Relaxed structures from a DFT study of an O vacancy near the interface of amorphous HfO2 on amorphous Al2O3

They can include metastable forms and reference structures, such as a clean host or a free molecule. Learned potentials proposed many of the starting structures, and made any amorphous part.

A periodic cell (Al104Hf80O315), relaxed in HSE06:
499
Lattice="11 11 0 -11 11 0 0 0 23.3476" pbc="T T T"
Al 3.311 7.176 0.009
Al 3.312 18.166 0.012
O 0.763 4.529 0.141
Hf 0.049 6.564 0.23
O 0.76 15.525 0.157
Hf 0.048 17.558 0.242
Hf 1.193 9.516 0.329
Hf 1.194 20.517 0.338
Hf -6.302 13.299 0.432
Hf 4.7 13.287 0.434
O -1.32 3.073 0.506
O 3.766 5.468 0.514
O -8.589 11.186 0.516
O 2.409 11.185 0.52
O -1.323 14.071 0.514
O 3.763 16.459 0.522
O -3.868 7.258 0.605
O 7.148 7.281 0.577
Hf -2.828 12.837 0.797
Hf 8.173 12.844 0.795
Hf -6.479 9.997 0.961
Hf 4.523 9.993 0.966
O -0.95 8.227 1.148
Hf -2.934 8.94 1.076
Hf 8.078 8.952 1.083
O 1.745 7.623 1.153
O 1.744 18.618 1.154
O -0.939 19.233 1.151
O -6.577 7.824 1.325
O 4.425 7.828 1.323
O -2.409 10.981 1.47
O 8.595 10.99 1.467
O -3.538 4.977 1.575
O -3.541 15.999 1.576
O 1.009 1.958 1.676
O 1.004 12.954 1.685
O -4.682 9.826 1.79
O 6.323 9.829 1.794
Hf -5.652 5.811 1.856
Hf 5.343 5.81 1.854
O -0.821 5.638 2.002
O -6.604 12.146 1.993
O 4.402 12.136 1.994
O 5.058 14.748 1.956
O -5.945 14.754 1.957
O -0.824 16.639 2.005
Hf 0.08 3.786 2.148
Hf 0.076 14.782 2.155
O 0.863 9.879 2.334
O 0.865 20.882 2.338
O -7.586 9.931 2.616
O 3.414 9.929 2.621
O -3.947 12.756 2.606
O 7.055 12.758 2.604
Hf -8.648 11.729 2.748
Hf 2.351 11.725 2.751
O 1.63 4.424 3.071
Hf 2.893 7.994 3.057
Hf -0.345 8.361 3.143
O 1.627 15.422 3.078
Hf 2.898 18.992 3.055
Hf -0.341 19.361 3.149
O -2.557 9.031 3.158
O 8.448 9.038 3.162
Hf -2.567 5.265 3.31
O 3.894 6.271 3.312
Hf -2.572 16.269 3.315
O 3.897 17.269 3.316
Hf -3.603 10.89 3.362
Hf 7.395 10.895 3.367
O -1.454 3.489 3.525
O -4.397 6.458 3.489
O -1.46 14.492 3.529
O -4.401 17.467 3.49
O 1.17 7.215 3.695
Hf -5.703 13.631 3.666
Hf 5.3 13.631 3.666
O 1.174 18.213 3.696
O -7.509 12.823 4.135
O 3.494 12.817 4.136
O -1.581 6.962 4.177
O -1.579 17.964 4.178
O -3.902 3.965 4.332
O -3.907 14.966 4.328
O -9.729 11.855 4.445
O 1.27 11.854 4.446
O -2.03 11.569 4.479
O 8.973 11.569 4.479
Hf 2.617 5.152 4.62
O -6.479 15.23 4.614
O 4.523 15.227 4.615
Hf 2.619 16.15 4.623
Hf -3.532 7.927 4.732
Hf 7.469 7.93 4.733
O -4.634 9.746 4.716
O 6.367 9.749 4.721
O -7.758 8.54 4.926
O 3.245 8.538 4.93
O -0.24 9.165 4.977
O -0.234 20.163 4.981
Hf -2.608 13.513 5.05
Hf 8.398 13.514 5.052
O -4.542 12.565 5.153
O 6.464 12.561 5.151
Hf -0.228 11.112 5.486
Hf 10.774 11.112 5.486
O 1.913 3.513 5.583
Hf -5.274 5.552 5.646
O 1.914 14.51 5.587
Hf -5.277 16.554 5.644
O -3.248 17.041 5.749
O -3.249 6.046 5.756
O -5.232 7.581 5.861
O 5.773 7.584 5.869
O 1.332 6.057 6.046
Hf -6.35 9.278 6.016
Hf 4.652 9.278 6.021
O -0.933 5.094 6.142
Hf -0.473 7.185 6.084
O -6.818 11.26 6.089
O 4.181 11.26 6.104
Hf -8.367 12.626 6.097
Hf 2.633 12.623 6.099
O -0.933 16.091 6.144
O 1.334 17.053 6.05
Hf -0.47 18.181 6.087
O -0.712 2.078 6.182
O -2.424 8.608 6.222
O 8.579 8.606 6.224
O -0.712 13.079 6.184
O 3.817 5.877 6.459
O 3.818 16.87 6.462
O -9.586 11.02 6.83
O 1.412 11.021 6.829
O -2.881 3.176 6.911
O -2.884 14.174 6.91
Hf 0.646 4.132 7.025
O -6.652 13.807 7.006
O 4.348 13.805 7.006
Hf 0.644 15.122 7.027
Hf -5.347 12.234 7.192
Hf 5.659 12.236 7.197
O 0.917 8.21 7.314
O 0.917 19.204 7.32
O -1.096 10.625 7.411
O 9.906 10.625 7.411
O -4.718 4.999 7.521
Hf -2.566 5.113 7.487
O -3.269 11.818 7.511
O 7.737 11.821 7.516
O -4.72 16 7.518
Hf -2.568 16.111 7.485
Hf -3.071 9.832 7.586
Hf 7.933 9.834 7.585
Hf 2.551 6.96 7.652
O -5.112 10.11 7.678
O 5.892 10.114 7.684
Hf 2.552 17.951 7.659
O 1.604 2.423 7.837
O -7.296 8.688 7.831
O 3.706 8.695 7.835
O 1.61 13.417 7.847
O -1.409 6.934 7.859
O -1.411 17.928 7.859
Hf -1.565 1.8 8.086
Hf -1.572 12.797 8.085
O -0.921 3.807 8.423
O 1.519 5.334 8.402
Hf 0.646 9.94 8.366
O -0.926 14.802 8.426
O 1.522 16.319 8.404
Hf 0.647 20.938 8.367
Hf -6.111 15.026 8.628
Hf 4.886 15.024 8.622
O -7.125 11.78 8.675
O 3.887 11.791 8.705
O -4.997 13.351 8.932
O 6.007 13.356 8.931
O 4.138 5.89 9.318
O 4.127 16.884 9.309
O 0.003 0.807 9.375
O -2.614 9.235 9.378
O 8.39 9.232 9.374
Hf -6.718 9.916 9.418
Hf 4.287 9.919 9.426
O -0.003 11.807 9.378
O -2.611 5.482 9.536
O -2.617 16.477 9.535
Hf 2.216 12.647 9.632
Hf -8.777 12.65 9.614
O 3.19 3.507 9.68
O -8.873 10.332 9.744
O 2.126 10.336 9.744
O 3.203 14.491 9.707
Hf -1.575 7.332 9.87
O 2.241 7.306 9.923
O -0.004 8.679 9.916
Hf -1.572 18.326 9.868
O 2.236 18.297 9.922
O -0.004 19.675 9.92
O -2.104 2.181 10.001
O -5.215 8.453 10.015
O 5.792 8.456 10.025
O -2.125 13.175 9.996
Hf 2.211 5.233 10.289
Hf 2.205 16.221 10.294
O -5.152 10.936 10.427
O 5.853 10.942 10.438
Hf -1.402 4.061 10.525
Hf -1.417 15.053 10.525
O 0.794 3.82 10.579
O 0.791 14.799 10.574
O -5.383 14.975 10.794
O 5.623 14.982 10.789
Hf -6.464 7.133 10.869
Hf 4.542 7.136 10.88
Hf -5.403 12.886 10.879
Hf 5.565 12.892 10.877
O -0.487 6.057 11.025
O -0.489 17.043 11.019
Hf -3.758 9.598 11.073
Hf 7.253 9.605 11.069
O -7.37 8.946 11.232
O 3.634 8.951 11.234
Hf -0.802 0.859 11.304
Hf 1.521 8.882 11.348
Hf -0.811 11.845 11.301
O -7.287 12.501 11.252
O 3.701 12.468 11.297
Hf 1.517 19.88 11.351
O -2.631 7.867 11.501
O -2.626 18.864 11.496
O 1.288 1.464 11.584
O 1.271 12.448 11.602
O -2.758 11.268 11.77
O 8.25 11.275 11.765
O -2.748 4.429 12.039
Al -4.474 4.753 12.041
O 3.211 5.955 12.017
O -4.858 6.493 12.011
O 6.142 6.482 12.03
O -2.761 15.426 12.048
O 3.206 16.951 12.011
O -0.824 2.716 12.121
O -0.022 10.106 12.104
O -0.844 13.702 12.112
Al -4.489 15.738 12.061
O -0.01 21.12 12.105
Al 0.877 3.19 12.239
Al 0.857 14.182 12.239
Al -8.263 12.218 12.734
O -4.533 13.072 12.701
O 6.432 13.053 12.699
Al -0.254 6.275 12.779
O 1.117 7.448 12.833
Al 2.71 12.207 12.768
Al -0.261 17.261 12.775
O 1.108 18.438 12.83
Al -3.523 7.318 12.978
O -4.177 9.082 13
O 6.836 9.078 12.995
Al -3.512 18.313 12.972
O 0.647 4.784 13.126
O 0.621 15.766 13.125
O 2.115 10.435 13.226
O -8.88 10.477 13.23
Al -2.884 12.322 13.329
Al 8.105 12.328 13.319
O 2.233 2.909 13.379
O 2.218 13.908 13.373
O -1.933 6.329 13.565
Al 2.731 6.602 13.641
O -6.753 11.644 13.646
O -1.939 17.321 13.564
Al 2.736 17.602 13.634
O -1.177 11.728 13.675
O 9.821 11.738 13.67
O -4.409 4.617 13.832
O 4.177 11.662 13.765
Al 0.318 10.642 13.872
Al -10.668 10.674 13.875
O -4.428 15.577 13.855
Al -2.628 4.543 13.962
O -7.489 8.205 14.01
O 3.551 8.181 14.004
Al -2.637 15.529 13.967
Al -5.376 12.539 14.194
Al 5.607 12.541 14.218
O -2.382 2.806 14.283
Al -7.436 10.029 14.269
Al 3.536 9.988 14.286
O -2.369 13.797 14.294
O 4.363 5.851 14.494
O -3.986 11.461 14.523
O 7.014 11.464 14.511
O 4.373 16.89 14.465
Al 6.842 9.703 14.649
Al 1.506 4.101 14.697
O -4.26 7.302 14.742
O 6.753 7.294 14.736
Al -4.181 9.695 14.665
Al 1.517 15.058 14.697
O 0.845 1.201 14.905
Al -0.795 2.115 14.909
O 0.87 12.16 14.885
Al -0.781 13.096 14.914
Al -6.124 7.548 15.021
Al 4.903 7.506 15.018
O 1.939 5.855 15.101
Al -5.622 15.596 15.131
Al 5.398 15.647 15.104
O 1.96 16.805 15.078
O -0.202 9.621 15.219
O -0.187 20.631 15.21
O -5.838 9.499 15.294
O 5.188 9.507 15.286
O 5.228 13.859 15.343
O -0.185 3.811 15.355
O -5.785 13.788 15.395
O -0.169 14.78 15.359
O -2.792 9.163 15.616
O 8.222 9.168 15.612
O -2.588 5.203 15.794
O -7.929 10.831 15.783
O -2.582 16.189 15.798
Al -2.8 7.291 15.885
O 2.998 10.662 15.865
Al -2.798 18.289 15.887
O 2.39 3.206 15.995
Al 2.186 12.272 16.049
Al -8.821 12.358 16.042
O 2.392 14.129 15.998
O -1.029 7.08 16.213
O -1.027 18.067 16.201
Al -1.692 10.396 16.346
Al 9.321 10.404 16.342
O -1.364 12.192 16.317
O 9.613 12.2 16.308
Al -0.77 5.19 16.441
Al -0.764 16.165 16.435
Al 0.052 8.455 16.53
Al 0.047 19.443 16.499
O -6.698 7.332 16.682
O 4.348 7.38 16.685
Al 2.236 6.296 16.849
Al 2.265 17.239 16.813
Al 4.449 10.3 16.896
O -5.151 15.884 16.873
O 5.838 15.872 16.876
Al -6.67 10.313 17.008
O 5.294 11.779 17.113
Al 5.506 13.456 17.103
O 1.616 18.91 17.148
O 1.639 7.981 17.175
Al -5.506 13.395 17.166
Al -3.372 4.673 17.333
O -3.763 13.837 17.349
Al -3.371 15.636 17.322
O 0.712 16.498 17.349
O 0.699 5.531 17.37
O -5.706 11.724 17.368
O 7.248 13.858 17.352
O -3.65 7.147 17.481
O -3.641 18.193 17.488
O -0.679 9.695 17.637
O -3.009 10.968 17.59
O 8.003 10.959 17.61
Al -2.501 12.639 17.552
Al 8.489 12.642 17.554
O -0.654 20.694 17.627
O 2.487 12.47 17.75
O -8.523 12.561 17.748
Al 2.528 3.405 17.783
Al -5.392 7.613 17.809
Al 5.627 7.656 17.828
Al 2.547 14.335 17.78
O -1.429 4.388 17.938
O 3.183 5.198 17.893
O -1.411 15.358 17.933
O 3.182 16.145 17.881
O -5.492 9.331 18.018
O 5.515 9.392 18.056
O -8.059 10.075 18.199
Al 4.895 5.002 18.436
O 4.399 14.142 18.394
O -6.604 14.185 18.402
Al 4.884 15.969 18.445
Al 2.182 8.9 18.657
Al 6.92 10.226 18.739
Al -4.154 10.262 18.683
Al 2.108 19.655 18.68
O 1.155 3.555 18.945
O 1.182 14.528 18.938
Al 0.133 5.059 19.042
Al 0.167 16.028 19.023
O -1.879 2.048 19.117
O -3.396 5.125 19.075
O -1.898 13.045 19.123
O -3.378 16.117 19.053
O -5.7 6.572 19.165
O 5.33 6.597 19.171
Al -0.325 10.377 19.239
Al 2.629 11.437 19.244
Al -8.319 11.519 19.245
Al -0.303 21.38 19.229
Al -2.992 6.973 19.267
Al -2.989 17.949 19.269
O -1.274 6.864 19.509
O 7.658 8.835 19.526
O -3.369 8.865 19.487
O -1.27 17.86 19.509
Al -2.193 3.834 19.575
O -10.146 11.64 19.557
O 0.793 11.67 19.565
Al -2.176 14.829 19.578
O 0.659 8.998 19.676
O 0.668 19.982 19.667
O 3.042 7.963 19.905
O 3.05 18.926 19.945
O 1.101 6.236 19.989
O 1.124 17.247 19.953
O -4.308 11.434 20.087
O 6.709 11.432 20.081
Al 1 2.319 20.195
Al 1.001 13.316 20.21
O -8.247 13.009 20.276
O 2.746 12.961 20.273
O -5.638 15.446 20.251
O 5.333 15.429 20.255
Al 0.015 7.564 20.437
O -1.581 10.778 20.386
O 9.444 10.783 20.375
Al -7.022 14.232 20.379
Al 3.959 14.195 20.384
Al 0.007 18.544 20.449
O -0.748 4.207 20.544
O 3.811 10.63 20.486
O -7.225 10.655 20.53
Al -2.746 12.278 20.526
Al 8.267 12.286 20.521
O -0.719 15.202 20.537
Al 2.684 6.345 20.753
O 7.821 14.035 20.841
Al 2.694 17.311 20.778
O -3.157 14.048 20.863
Al -5.278 6.09 20.963
Al 5.717 6.093 20.975
O -3.747 6.995 20.985
O -3.729 17.962 21.002
O 2.998 4.562 21.107
Al -7.025 8.9 21.134
Al 3.985 8.885 21.122
O 2.975 15.527 21.119
Al -3.76 8.733 21.197
Al 7.252 8.695 21.236
Al -5.724 11.32 21.246
Al 5.288 11.309 21.241
O 5.065 13.243 21.411
O -5.933 13.263 21.413
O -5.344 9.387 21.532
O 5.672 9.375 21.528
Al -4.612 14.498 21.637
Al 6.377 14.491 21.627
O -6.678 6.968 21.704
O 4.319 6.99 21.688
O 0.495 2.426 21.911
O 0.498 13.431 21.926
Al -1.467 10.631 22.128
Al 9.542 10.636 22.122
O 0.062 8.085 22.16
O 0.061 19.073 22.157
O -2.528 12.017 22.304
O 8.484 12.023 22.297
Al -0.619 3.878 22.352
O -4.597 5.101 22.382
O 1.951 6.369 22.418
O -2.625 9.317 22.429
O 8.394 9.321 22.432
Al -0.62 14.874 22.358
O -4.619 16.104 22.406
O 1.944 17.354 22.423
O -1.557 5.537 22.72
O -1.555 16.53 22.717
O -7.874 8.977 22.776
O 3.132 8.986 22.771
Al 2.516 4.593 22.877
O -10.927 10.948 22.874
O 0.064 10.953 22.883
Al 2.511 15.577 22.896
O -5.836 11.409 23.022
O 5.166 11.396 23.017
O -8.161 13.831 23.22
O 2.839 13.819 23.235
Al 1.368 1.589 23.284
Al -3.225 5.729 23.319
Al 1.36 12.582 23.294
O -4.376 13.733 23.295
O 6.622 13.729 23.286
Al -3.227 16.739 23.313
